Relaxed structures from a DFT study of these cases:
- a regular Si-Si bond with added H near the interface of SiO2 on Si(001) (model 3)
- a regular Si-Si bond near the interface of SiO2 on Si(001) (model 3)

They can include metastable forms and reference structures, such as a clean host or a free molecule. Learned potentials proposed many of the starting structures, and made any amorphous part.

A periodic cell (H7O69Si133, charge +1), relaxed in HSE06:
209
Lattice="10.8886 0 0 0 10.8886 0 0.5359 0.1607 30.0152" pbc="T T T"
O 2.853 8.198 0.183
O 8.343 2.723 0.278
Si 4.439 4.138 0.617
Si 1.699 7.107 0.628
Si 1.32 1.285 0.713
Si 3.968 9.321 0.653
Si 7.276 1.573 0.782
Si 7.498 7.394 0.807
Si 9.186 9.12 0.774
Si 9.458 3.785 0.866
Si 2.871 5.431 1.869
Si 2.855 0.04 1.987
Si 8.358 5.534 2.005
Si 0.133 8.22 1.991
Si 5.617 8.225 1.971
Si 5.702 2.791 2.053
Si 8.337 10.865 2.119
Si 0.08 2.618 2.185
Si 4.259 1.405 3.332
Si 1.529 4.097 3.325
Si 4.263 6.781 3.29
Si 7.008 4.178 3.415
Si 9.755 6.809 3.398
Si 1.493 9.58 3.372
Si 6.881 9.585 3.429
Si 9.67 1.286 3.546
Si 2.897 2.758 4.701
Si 0.21 5.451 4.744
Si 5.598 5.488 4.748
Si 2.896 8.175 4.659
Si 8.322 8.189 4.707
Si 5.571 0.069 4.772
Si 8.328 2.764 4.775
Si 0.192 10.868 4.842
Si 1.561 1.4 6.114
Si 6.953 1.417 6.122
Si 4.245 4.112 6.091
Si 9.722 4.108 6.109
Si 1.56 6.835 6.078
Si 6.975 6.847 6.102
Si 4.222 9.546 6.078
Si 9.669 9.519 6.125
Si 0.175 8.173 7.444
Si 0.182 2.746 7.466
Si 5.604 2.772 7.469
Si 2.9 5.48 7.456
Si 8.349 5.477 7.451
Si 5.609 8.219 7.45
Si 2.909 10.918 7.471
Si 8.326 10.926 7.46
Si 4.28 1.397 8.836
Si 9.696 1.392 8.826
Si 1.538 4.109 8.814
Si 6.986 4.118 8.816
Si 4.259 6.849 8.816
Si 9.71 6.835 8.82
Si 1.518 9.558 8.798
Si 6.961 9.583 8.829
Si 5.649 0.073 10.226
Si 2.907 2.756 10.171
Si 8.334 2.752 10.192
Si 5.638 5.49 10.159
Si 11.066 5.465 10.165
Si 2.883 8.219 10.161
Si 8.338 8.213 10.156
Si 11.06 10.913 10.169
Si 1.548 1.379 11.518
Si 4.286 4.12 11.51
Si 9.682 4.136 11.531
Si 1.544 6.82 11.51
Si 6.989 6.854 11.521
Si 4.231 9.604 11.519
Si 9.694 9.566 11.53
Si 7.025 1.419 11.643
Si 11.11 2.793 12.825
Si 11.005 8.133 12.833
Si 5.621 8.254 12.818
Si 5.6 2.802 12.948
Si 2.973 5.514 12.857
Si 8.322 5.491 12.91
Si 2.896 10.95 12.932
Si 8.417 10.899 13.006
Si 1.528 9.431 14.133
Si 1.597 4.144 14.157
Si 4.319 6.917 14.214
Si 4.252 1.43 14.326
Si 9.698 1.606 14.254
Si 6.896 4.239 14.313
Si 9.659 6.849 14.289
Si 6.928 9.543 14.265
Si 11.121 5.478 15.503
O 10.758 1.065 15.626
Si 8.263 2.849 15.585
Si 2.937 2.886 15.644
Si 8.171 8.105 15.645
Si 2.882 8.166 15.567
Si 5.604 10.919 15.646
Si 5.647 5.699 15.701
Si 0.363 10.294 15.912
O 1.975 2.11 16.77
Si 9.97 3.913 16.761
Si 7.264 1.157 16.9
Si 4.08 4.509 16.895
Si 1.76 6.566 16.904
Si 4.092 9.637 16.909
Si 0.379 2.057 17
Si 9.295 9.585 16.969
H 1.381 10.486 16.965
Si 6.87 7.027 17.283
O 8.387 10.913 17.296
O 2.885 5.502 17.462
H 3.249 10.601 17.664
O 4.94 3.88 18.122
O 0.952 7.23 18.15
O 6.737 1.931 18.232
H 9.74 4.237 18.17
O 10.89 1.238 18.339
Si 5.418 8.505 18.415
O 9.731 8.862 18.363
Si 6.25 3.328 18.893
O 7.484 4.386 18.907
O 9.523 6.321 19.042
Si 10.524 7.597 19.01
Si 7.934 5.937 19.172
O 6.029 9.776 19.269
O 4.773 7.489 19.533
Si 10.819 1.231 19.976
O 0.681 2.572 20.442
O 5.783 3.063 20.39
O 9.274 1.211 20.489
O 11.017 8.084 20.462
O 0.624 10.748 20.516
O 4.629 0.733 20.747
O 7.639 6.253 20.738
Si 5.644 10.366 20.741
O 3.207 2.901 21.011
Si 4.541 7.632 21.141
Si 4.663 2.276 21.243
O 1.548 4.929 21.336
Si 10.913 9.459 21.317
O 3.01 7.218 21.424
O 7.012 10.89 21.391
Si 1.706 3.303 21.462
O 4.904 9.164 21.539
Si 8.572 0.271 21.627
O 9.344 9.741 21.596
O 5.478 6.658 22.011
Si 6.963 6.062 22.207
Si 2.266 6.052 22.266
O 6.914 4.503 22.643
O 0.792 9.244 22.712
O 5.161 2.453 22.768
O 1.322 2.758 22.928
O 8.732 0.968 23.061
O 3.38 5.234 23.098
O 1.259 6.733 23.318
O 7.702 6.901 23.371
Si 6.136 3.446 23.605
H 1.717 3.143 23.714
Si 0.638 8.119 23.871
O 9.981 7.84 24.167
Si 8.075 1.202 24.514
O 7.153 2.529 24.452
O 5.245 4.306 24.639
Si 3.852 5.11 24.628
Si 8.599 7.228 24.683
O 7.194 10.784 24.93
O 1.348 8.635 25.207
O 2.672 4.233 25.307
O 4.043 6.566 25.283
O 9.299 1.466 25.531
O 8.836 5.847 25.507
O 7.94 8.346 25.659
O 5.431 8.822 25.73
H 2.814 10.598 25.825
Si 6.878 9.541 25.93
O 0.759 2.674 26.178
Si 4.52 7.646 26.395
Si 2.12 9.434 26.385
Si 2.03 3.565 26.625
Si 10.149 2.243 26.656
O 9.374 3.633 26.998
Si 9.01 5.218 26.991
O 3.21 8.381 27.003
O 3.153 2.636 27.316
O 5.352 4.133 27.412
O 6.928 10.173 27.429
O 5.359 6.812 27.512
O 1.066 9.952 27.504
O 1.634 4.758 27.627
O 10.212 6.038 27.732
O 5.387 1.44 27.772
O 7.619 5.426 27.778
O 10.337 1.184 27.874
Si 4.597 2.826 28.011
Si 6.04 5.452 28.075
Si 6.176 0.227 28.509
Si 0.602 5.529 28.591
Si 11.041 10.771 28.557
O 9.957 9.754 29.216
O 1.419 6.716 29.324
O 5.137 10.191 29.338
H 7.752 7.301 29.393
O 7.243 0.925 29.5
O 4.428 3.149 29.592
O 10.93 4.469 29.661
O 5.803 5.367 29.686
O 1.021 0.36 29.831
H 2.416 2.412 29.784

A periodic cell (H7O69Si133, charge +1), relaxed in HSE06:
209
Lattice="10.8886 0 0 0 10.8886 0 0.5359 0.1607 30.0152" pbc="T T T"
O 2.823 8.216 0.167
O 8.319 2.74 0.264
Si 4.394 4.137 0.632
Si 1.671 7.126 0.618
Si 3.938 9.338 0.638
Si 1.288 1.296 0.708
Si 9.149 9.121 0.749
Si 7.251 1.595 0.778
Si 7.46 7.403 0.783
Si 9.437 3.799 0.854
Si 2.828 5.442 1.857
Si 5.583 8.235 1.947
Si 2.827 0.053 1.972
Si 5.668 2.795 2.05
Si 8.325 5.545 1.978
Si 0.095 8.23 1.97
Si 8.303 10.871 2.09
Si 0.054 2.634 2.174
Si 4.223 1.412 3.321
Si 1.491 4.113 3.314
Si 4.225 6.793 3.262
Si 1.453 9.593 3.344
Si 6.975 4.191 3.39
Si 9.717 6.818 3.374
Si 6.844 9.597 3.401
Si 9.631 1.29 3.511
Si 2.852 8.182 4.623
Si 2.857 2.768 4.68
Si 8.289 2.766 4.739
Si 0.165 5.46 4.724
Si 5.557 5.499 4.712
Si 8.28 8.198 4.674
Si 5.531 0.072 4.75
Si 0.143 10.873 4.806
Si 1.519 6.845 6.047
Si 4.171 9.55 6.041
Si 1.5 1.408 6.07
Si 6.913 1.425 6.089
Si 4.207 4.126 6.057
Si 9.676 4.106 6.074
Si 6.928 6.856 6.059
Si 9.626 9.525 6.092
Si 8.282 0.043 7.423
Si 0.134 2.748 7.435
Si 5.56 2.782 7.429
Si 2.86 5.49 7.421
Si 8.293 5.474 7.396
Si 5.556 8.218 7.404
Si 11.016 8.175 7.409
Si 2.834 10.917 7.412
Si 4.192 1.409 8.748
Si 9.646 1.394 8.794
Si 1.499 4.115 8.769
Si 6.939 4.131 8.777
Si 9.659 6.817 8.756
Si 4.215 6.857 8.786
Si 1.464 9.56 8.766
Si 6.902 9.585 8.77
Si 5.536 0.077 10.11
Si 2.861 2.761 10.126
Si 8.285 2.767 10.148
Si 5.587 5.492 10.131
Si 11.016 5.458 10.109
Si 2.835 8.222 10.13
Si 8.278 8.189 10.07
Si 11.009 10.915 10.139
Si 9.609 9.533 11.441
Si 1.507 1.392 11.476
Si 6.862 1.436 11.491
Si 4.231 4.126 11.484
Si 9.676 4.118 11.496
Si 1.487 6.812 11.457
Si 6.953 6.855 11.478
Si 4.174 9.632 11.475
Si 8.208 10.893 12.749
Si 11.053 2.745 12.82
Si 2.874 5.478 12.825
Si 8.316 5.489 12.845
Si 10.957 8.135 12.765
Si 5.567 8.262 12.753
Si 2.839 0.079 12.906
Si 5.543 2.804 12.924
Si 9.588 1.351 14.02
Si 4.224 6.948 14.111
Si 1.408 9.486 14.079
Si 1.555 4.091 14.189
Si 6.974 4.177 14.248
Si 9.677 6.81 14.239
Si 6.847 9.594 14.185
Si 4.184 1.461 14.337
Si 10.873 10.806 15.348
Si 8.368 2.715 15.472
Si 11.098 5.434 15.539
Si 5.699 5.747 15.501
Si 2.787 8.218 15.463
Si 8.322 8.283 15.501
Si 5.564 10.964 15.636
Si 3.031 3.014 15.733
O 1.038 0.94 16.072
Si 10.092 3.696 16.721
Si 4.203 4.675 16.838
Si 1.779 6.608 16.842
Si 6.677 7.401 16.843
Si 3.92 9.735 16.813
Si 7.255 1.211 16.882
Si 9.392 9.819 16.866
Si 0.799 2.061 17.215
O 2.315 2.655 17.22
O 3.011 5.67 17.381
O 8.319 10.95 17.387
H 3.002 10.671 17.511
O 5.059 4.122 18.109
H 9.656 4.093 18.07
O 1.058 7.263 18.147
O 6.757 2.081 18.173
O 9.94 9.004 18.178
Si 5.274 8.663 18.321
O 11.17 1.278 18.53
H 7.242 6.849 18.487
Si 6.3 3.456 18.88
Si 10.627 7.739 18.923
O 7.562 4.507 18.964
O 9.582 6.47 18.958
O 5.964 9.887 19.168
Si 8.13 5.945 19.407
O 4.816 7.558 19.44
Si 10.918 1.295 20.125
O 5.814 3.146 20.365
O 11.056 8.203 20.401
O 9.335 1.24 20.506
O 0.673 2.663 20.65
O 4.661 0.799 20.731
Si 5.666 10.432 20.679
O 0.704 10.832 20.726
O 3.251 2.962 21.029
O 7.98 6.2 20.974
Si 4.626 7.668 21.063
Si 4.71 2.341 21.23
O 7.056 10.923 21.294
O 1.628 4.999 21.396
O 3.111 7.258 21.42
Si 10.94 9.496 21.374
O 4.979 9.196 21.476
Si 8.599 0.298 21.612
Si 1.783 3.38 21.57
O 9.359 9.76 21.609
O 5.618 6.668 21.834
Si 2.38 6.111 22.299
Si 7.038 6.08 22.307
O 6.941 4.534 22.748
O 5.224 2.477 22.754
O 0.774 9.209 22.774
O 8.712 0.989 23.052
O 1.49 2.862 23.062
O 3.517 5.3 23.112
O 1.39 6.763 23.38
O 7.621 6.973 23.508
Si 6.156 3.441 23.662
H 1.88 3.292 23.829
Si 0.658 8.089 23.935
O 10.012 7.722 24.193
Si 8.094 1.195 24.525
O 7.164 2.516 24.504
O 5.243 4.258 24.708
Si 3.89 5.122 24.666
Si 8.608 7.228 24.772
O 7.23 10.767 24.933
O 2.654 4.277 25.29
O 4.091 6.565 25.337
O 1.319 8.63 25.283
O 9.333 1.455 25.52
O 8.781 5.82 25.555
O 5.493 8.804 25.738
O 8.03 8.382 25.753
H 2.809 10.603 25.817
Si 6.922 9.549 25.964
O 0.754 2.702 26.178
Si 4.564 7.662 26.432
Si 2.137 9.446 26.418
Si 2.023 3.594 26.616
Si 10.157 2.24 26.66
O 9.357 3.61 27.018
Si 8.991 5.192 27.032
O 3.255 8.412 27.016
O 3.151 2.661 27.285
O 5.333 4.166 27.435
O 6.929 10.208 27.445
O 1.638 4.783 27.623
O 5.396 6.842 27.561
O 1.11 9.969 27.554
O 10.2 6.031 27.731
O 5.367 1.465 27.762
O 7.619 5.396 27.847
O 10.351 1.18 27.872
Si 4.578 2.849 28.012
Si 6.037 5.462 28.123
Si 6.151 0.256 28.511
Si 0.596 5.538 28.591
Si 11.031 10.767 28.574
O 9.93 9.741 29.185
O 1.398 6.738 29.308
O 5.104 10.214 29.321
H 7.71 7.323 29.367
O 7.212 0.956 29.495
O 4.383 3.159 29.59
H 2.361 2.383 29.727
O 10.927 4.471 29.654
O 5.778 5.372 29.724
O 0.955 0.349 29.885

A periodic cell (H7O69Si133, net moment 1 μB), relaxed in HSE06:
209
Lattice="10.8886 0 0 0 10.8886 0 0.5359 0.1607 30.0152" pbc="T T T"
O 2.818 8.219 0.164
O 8.306 2.743 0.264
Si 4.384 4.116 0.63
Si 1.673 7.124 0.621
Si 3.934 9.341 0.635
Si 1.278 1.287 0.697
Si 9.148 9.106 0.747
Si 7.245 1.59 0.776
Si 7.449 7.401 0.782
Si 9.42 3.796 0.873
Si 2.824 5.435 1.85
Si 5.574 8.237 1.944
Si 2.819 0.055 1.967
Si 5.654 2.78 2.048
Si 8.306 5.545 1.983
Si 0.09 8.223 1.971
Si 8.301 10.866 2.078
Si 0.044 2.623 2.17
Si 4.209 1.41 3.322
Si 1.478 4.113 3.304
Si 4.212 6.795 3.253
Si 1.441 9.596 3.338
Si 6.952 4.191 3.385
Si 9.703 6.819 3.372
Si 6.835 9.603 3.392
Si 9.618 1.287 3.508
Si 2.839 8.186 4.614
Si 5.522 0.075 4.745
Si 2.843 2.774 4.673
Si 8.275 2.77 4.728
Si 0.153 5.462 4.716
Si 5.54 5.504 4.705
Si 8.269 8.207 4.666
Si 0.13 10.876 4.801
Si 1.503 6.853 6.037
Si 6.91 6.869 6.042
Si 4.157 9.556 6.03
Si 1.483 1.418 6.059
Si 6.898 1.436 6.081
Si 4.188 4.137 6.051
Si 9.659 4.113 6.062
Si 9.61 9.534 6.086
Si 2.819 0.04 7.394
Si 8.267 0.057 7.415
Si 5.545 2.796 7.418
Si 11.006 2.76 7.423
Si 2.843 5.503 7.414
Si 8.274 5.491 7.374
Si 5.542 8.229 7.394
Si 11.001 8.187 7.399
Si 4.172 1.422 8.728
Si 9.633 6.832 8.736
Si 1.449 9.578 8.749
Si 9.629 1.414 8.784
Si 1.477 4.131 8.757
Si 6.92 4.159 8.758
Si 4.199 6.874 8.775
Si 6.884 9.6 8.757
Si 5.515 0.094 10.09
Si 2.843 2.776 10.106
Si 8.266 2.802 10.125
Si 5.57 5.515 10.122
Si 10.986 5.477 10.087
Si 2.819 8.245 10.113
Si 8.262 8.208 10.058
Si 10.997 10.934 10.123
Si 6.837 1.475 11.448
Si 1.453 6.839 11.422
Si 9.594 9.559 11.421
Si 1.493 1.413 11.463
Si 4.206 4.145 11.463
Si 9.653 4.146 11.486
Si 6.931 6.886 11.47
Si 4.155 9.655 11.464
Si 10.944 8.164 12.749
Si 5.545 8.297 12.749
Si 8.182 10.937 12.694
Si 11.036 2.768 12.802
Si 2.833 5.505 12.779
Si 8.296 5.523 12.838
Si 2.824 0.104 12.899
Si 5.52 2.823 12.898
Si 9.568 1.367 13.985
Si 4.184 6.949 14.06
Si 1.396 9.51 14.076
Si 6.851 9.659 14.142
Si 1.532 4.122 14.168
Si 6.934 4.204 14.217
Si 9.651 6.867 14.227
Si 4.169 1.487 14.333
Si 10.839 10.822 15.337
Si 8.356 2.751 15.42
Si 5.658 5.781 15.438
Si 2.79 8.237 15.442
Si 11.069 5.466 15.514
Si 8.265 8.338 15.453
Si 5.571 0.114 15.629
Si 3.011 3.051 15.721
O 0.989 0.984 16.046
Si 10.048 3.739 16.707
Si 4.198 4.711 16.817
Si 1.758 6.634 16.817
Si 6.779 7.26 16.813
Si 3.997 9.689 16.805
Si 7.263 1.283 16.873
Si 9.351 9.836 16.852
Si 0.763 2.096 17.2
O 2.278 2.688 17.195
O 8.322 0.124 17.376
O 2.987 5.693 17.356
H 3.072 10.602 17.536
H 9.544 4.156 18.028
O 6.832 2.222 18.145
O 5.035 4.16 18.102
O 1.01 7.274 18.111
O 9.908 9.026 18.166
Si 5.388 8.549 18.255
O 11.176 1.295 18.524
Si 6.316 3.573 18.881
Si 10.597 7.761 18.918
O 7.483 4.706 19.029
O 9.563 6.512 19.065
O 6.051 9.801 19.111
O 4.785 7.534 19.396
H 7.226 7.195 19.454
Si 8.123 6.065 19.676
Si 10.949 1.323 20.119
O 5.826 3.156 20.351
O 11.108 8.261 20.368
O 9.373 1.274 20.52
O 4.722 0.749 20.631
O 0.709 2.694 20.626
Si 5.738 10.381 20.599
O 0.742 10.876 20.752
O 3.285 2.887 21.032
Si 4.737 7.623 21.019
Si 4.757 2.277 21.181
O 7.101 10.929 21.231
O 8.27 5.884 21.283
O 1.733 4.993 21.381
O 5.102 9.148 21.444
Si 10.979 9.523 21.365
O 3.233 7.246 21.466
Si 8.626 0.314 21.597
Si 1.834 3.371 21.553
O 9.4 9.784 21.614
O 5.782 6.606 21.714
Si 2.461 6.104 22.298
Si 7.106 5.981 22.404
O 5.261 2.347 22.718
O 0.788 9.197 22.776
O 6.847 4.486 22.936
O 1.51 2.868 23.048
O 8.694 0.994 23.051
O 3.58 5.286 23.135
O 1.438 6.751 23.358
O 7.56 6.941 23.622
Si 6.081 3.31 23.725
H 1.836 3.34 23.819
Si 0.667 8.055 23.911
O 10.021 7.667 24.171
Si 8.094 1.139 24.533
O 7.101 2.407 24.582
Si 3.869 5.053 24.694
O 5.084 4.011 24.781
Si 8.631 7.188 24.807
O 7.29 10.673 24.931
O 2.543 4.334 25.293
O 1.306 8.584 25.282
O 4.18 6.472 25.378
O 9.336 1.427 25.524
O 8.827 5.771 25.573
O 8.093 8.331 25.831
O 5.54 8.744 25.756
H 2.818 10.549 25.799
Si 6.967 9.491 25.989
O 0.75 2.67 26.201
Si 4.6 7.611 26.446
Si 2.145 9.394 26.403
Si 2.007 3.583 26.62
Si 10.153 2.202 26.671
O 3.269 8.358 26.987
O 9.361 3.57 27.055
Si 9.014 5.157 27.053
O 3.185 2.669 27.227
O 5.378 4.159 27.451
O 6.938 10.191 27.453
O 5.418 6.834 27.615
O 1.134 9.93 27.553
O 1.649 4.731 27.683
O 10.223 6.004 27.741
O 5.373 1.456 27.755
O 10.352 1.132 27.873
O 7.649 5.388 27.873
Si 4.593 2.847 27.993
Si 6.069 5.45 28.154
Si 6.153 0.246 28.505
Si 0.607 5.521 28.617
Si 11.046 10.724 28.569
O 9.944 9.701 29.179
O 1.407 6.737 29.307
O 5.099 10.212 29.315
H 7.701 7.328 29.365
O 7.211 0.951 29.49
O 4.364 3.159 29.569
H 2.339 2.371 29.704
O 10.925 4.48 29.693
O 5.804 5.345 29.752
O 0.965 0.319 29.878

A periodic cell (H7O69Si133, charge -1), relaxed in HSE06:
209
Lattice="10.8886 0 0 0 10.8886 0 0.5359 0.1607 30.0152" pbc="T T T"
O 2.82 8.222 0.161
O 8.305 2.745 0.261
Si 4.389 4.112 0.623
Si 1.678 7.125 0.62
Si 3.937 9.343 0.634
Si 1.278 1.29 0.692
Si 9.154 9.107 0.748
Si 7.246 1.589 0.774
Si 7.451 7.404 0.784
Si 9.416 3.798 0.879
Si 2.828 5.434 1.845
Si 5.575 8.241 1.945
Si 2.819 0.059 1.964
Si 5.655 2.779 2.047
Si 8.303 5.548 1.987
Si 0.094 8.223 1.972
Si 8.304 10.868 2.077
Si 0.042 2.621 2.17
Si 4.207 1.414 3.323
Si 1.477 4.116 3.301
Si 4.211 6.798 3.253
Si 1.441 9.602 3.338
Si 6.948 4.194 3.387
Si 9.702 6.824 3.375
Si 6.834 9.609 3.392
Si 9.616 1.291 3.511
Si 2.839 8.191 4.616
Si 5.521 0.081 4.747
Si 2.841 2.781 4.674
Si 8.273 2.775 4.732
Si 0.153 5.466 4.717
Si 5.537 5.51 4.708
Si 8.268 8.214 4.668
Si 0.129 10.882 4.803
Si 1.5 6.861 6.04
Si 6.907 6.877 6.045
Si 4.156 9.563 6.033
Si 1.48 1.427 6.061
Si 6.894 1.444 6.086
Si 4.184 4.145 6.054
Si 9.657 4.121 6.065
Si 9.607 9.543 6.091
Si 2.817 0.049 7.396
Si 8.264 0.066 7.421
Si 5.541 2.806 7.422
Si 11.003 2.769 7.427
Si 2.84 5.512 7.42
Si 8.272 5.502 7.376
Si 5.54 8.238 7.399
Si 10.997 8.195 7.403
Si 4.168 1.433 8.733
Si 9.628 6.843 8.742
Si 9.624 1.427 8.79
Si 1.472 4.143 8.764
Si 6.916 4.173 8.761
Si 4.195 6.885 8.782
Si 1.444 9.59 8.752
Si 6.88 9.61 8.765
Si 5.511 0.109 10.097
Si 10.993 0.058 10.128
Si 2.839 2.788 10.113
Si 8.261 2.819 10.129
Si 5.568 5.528 10.13
Si 10.98 5.489 10.095
Si 8.258 8.219 10.067
Si 2.813 8.259 10.118
Si 1.446 6.853 11.428
Si 9.591 9.574 11.428
Si 1.488 1.426 11.471
Si 6.833 1.495 11.452
Si 4.201 4.157 11.47
Si 9.643 4.162 11.499
Si 6.926 6.899 11.484
Si 4.149 9.669 11.468
Si 8.173 10.953 12.694
Si 11.029 2.782 12.812
Si 2.835 5.527 12.782
Si 10.936 8.175 12.758
Si 5.535 8.315 12.756
Si 2.819 0.117 12.907
Si 5.521 2.842 12.91
Si 8.29 5.538 12.86
Si 9.557 1.38 13.993
Si 4.195 6.95 14.074
Si 1.391 9.522 14.083
Si 6.855 9.673 14.143
Si 1.526 4.147 14.168
Si 6.904 4.242 14.245
Si 9.623 6.911 14.249
Si 4.167 1.502 14.341
Si 10.819 10.818 15.344
Si 8.339 2.772 15.422
Si 2.798 8.252 15.44
Si 11.054 5.491 15.511
Si 5.707 5.874 15.483
Si 8.174 8.314 15.488
Si 5.566 0.119 15.631
Si 3.018 3.085 15.718
O 0.972 0.98 16.051
Si 10.036 3.759 16.702
Si 4.227 4.751 16.8
Si 1.761 6.646 16.809
Si 4.056 9.637 16.827
Si 9.315 9.812 16.837
Si 7.259 1.291 16.877
Si 7.037 7.023 17.012
Si 0.756 2.112 17.186
O 2.272 2.703 17.178
O 2.985 5.698 17.345
O 8.328 0.139 17.372
H 3.137 10.535 17.588
H 9.535 4.17 18.026
O 5.048 4.175 18.09
O 1.01 7.28 18.106
O 6.831 2.223 18.156
Si 5.515 8.451 18.194
O 9.89 9.013 18.159
O 11.184 1.322 18.526
Si 6.306 3.573 18.896
Si 10.597 7.761 18.918
O 7.481 4.668 19.143
O 9.603 6.5 19.143
O 6.087 9.756 19.086
O 4.83 7.489 19.366
Si 8.127 6.072 19.691
H 7.269 7.25 19.668
Si 10.93 1.338 20.111
O 5.758 3.128 20.342
O 11.138 8.294 20.353
O 9.352 1.267 20.498
O 4.713 0.697 20.614
O 0.659 2.713 20.649
Si 5.747 10.336 20.558
O 0.735 10.907 20.765
Si 4.771 7.584 20.977
O 3.238 2.804 21.071
Si 4.727 2.22 21.173
O 7.09 10.914 21.222
O 8.303 5.837 21.314
O 1.752 4.98 21.362
O 3.258 7.223 21.433
O 5.128 9.107 21.422
Si 10.983 9.539 21.355
Si 8.612 0.305 21.575
Si 1.806 3.361 21.564
O 9.401 9.784 21.609
O 5.785 6.563 21.719
Si 2.477 6.099 22.268
Si 7.118 5.943 22.397
O 5.251 2.3 22.711
O 0.782 9.21 22.776
O 6.833 4.454 22.949
O 8.684 0.99 23.033
O 1.455 2.906 23.071
O 3.576 5.275 23.13
O 1.448 6.755 23.323
O 7.55 6.906 23.633
Si 6.062 3.272 23.713
H 1.789 3.392 23.828
Si 0.667 8.047 23.886
O 10.023 7.649 24.155
Si 8.096 1.129 24.516
O 7.08 2.377 24.586
Si 3.871 5.039 24.682
O 5.055 3.963 24.773
Si 8.635 7.166 24.793
O 7.316 10.652 24.93
O 2.533 4.356 25.304
O 1.302 8.562 25.27
O 4.211 6.451 25.37
O 9.342 1.433 25.502
O 8.848 5.753 25.569
O 8.103 8.307 25.83
O 5.551 8.737 25.756
H 2.816 10.528 25.783
Si 6.984 9.473 25.985
O 0.759 2.666 26.205
Si 4.613 7.597 26.434
Si 2.145 9.371 26.385
Si 2.015 3.582 26.622
Si 10.158 2.194 26.658
Si 9.028 5.148 27.049
O 3.274 8.337 26.968
O 9.369 3.559 27.059
O 3.201 2.666 27.212
O 5.4 4.151 27.443
O 1.141 9.91 27.543
O 6.949 10.179 27.451
O 5.428 6.827 27.613
O 5.384 1.447 27.747
O 1.662 4.71 27.707
O 10.239 5.994 27.735
O 10.355 1.113 27.851
O 7.664 5.387 27.872
Si 4.607 2.842 27.98
Si 6.084 5.445 28.148
Si 6.163 0.238 28.499
Si 0.615 5.516 28.622
Si 11.056 10.714 28.555
O 9.955 9.696 29.178
O 1.413 6.738 29.304
O 5.106 10.21 29.311
H 7.704 7.332 29.366
O 7.218 0.948 29.485
O 4.375 3.156 29.556
H 2.341 2.385 29.709
O 10.924 4.488 29.704
O 5.814 5.339 29.745
O 0.979 0.324 29.856
